Relaxed structures: P6222 NbGe2(0001) on Fm-3m Au(111)

1 cell of NbGe2(0001) on 3 of Au(111), with [2-1-10] along [1-21]; the film is strained by +1.6% and +1.6% in the plane and −0.5% along its normal. The learned potential PET-MAD placed the film on the substrate, for up to three pairs of terminations. DFT then relaxed up to 6 Å on each side of the interface, with the rest of the substrate held and the rest of the film rigid, and the same atoms of each slab alone.

The interface (15 Au, 12 Ge and 6 Nb atoms), relaxed in r2SCAN+rVV10:
33
Lattice="0 5.0357 0 -4.361 -2.5178 0 0 0 38.4" pbc="T T F"
Au -4.359 -0.842 7.62
Au -2.906 1.676 7.62
Au -1.452 4.194 7.62
Au -2.907 -0.004 10.047
Au -1.454 2.514 10.047
Au 0 5.032 10.047
Au -2.907 -1.679 12.418
Au -1.454 0.839 12.418
Au 0 3.357 12.418
Au -4.327 -0.825 14.758
Au -1.48 -0.838 14.8
Au -2.912 1.639 14.762
Au -1.474 2.425 17.059
Au -4.34 2.489 17.054
Au -2.914 -0.056 17.469
Ge -1.278 -0.095 19.436
Ge -0.176 2.55 19.443
Nb -2.906 2.483 19.58
Ge -2.223 -1.244 21.733
Ge -3.586 1.176 21.735
Nb -0.724 1.223 21.733
Ge -3.616 -1.279 23.979
Ge -2.191 1.209 23.98
Nb -0.724 3.742 23.968
Ge -4.332 -0.033 26.218
Ge -1.475 -0.037 26.221
Nb -2.904 2.482 26.218
Nb -0.726 1.226 28.43
Ge -3.588 1.212 28.461
Ge -2.222 3.752 28.462
Nb -0.724 3.747 30.539
Ge -3.639 -1.319 30.759
Ge -2.179 1.262 30.761

The strained slab of P6222 NbGe2(0001) alone (12 Ge and 6 Nb atoms), relaxed in r2SCAN+rVV10:
18
Lattice="0 5.0357 0 -4.361 -2.5178 0 0 0 25.6" pbc="T T F"
Ge -1.345 0.044 7.045
Ge -0.111 2.416 7.045
Nb -2.908 2.488 7.29
Ge -2.184 -1.219 9.367
Ge -3.634 1.161 9.367
Nb -0.729 1.23 9.491
Ge -3.597 -1.272 11.67
Ge -2.221 1.214 11.671
Nb -0.729 3.748 11.676
Ge -4.337 -0.026 13.918
Ge -1.48 -0.031 13.922
Nb -2.909 2.488 13.919
Nb -0.731 1.232 16.13
Ge -2.227 -1.277 16.163
Ge -3.592 1.218 16.161
Nb -0.729 3.754 18.239
Ge -3.644 -1.312 18.46
Ge -2.184 1.268 18.462
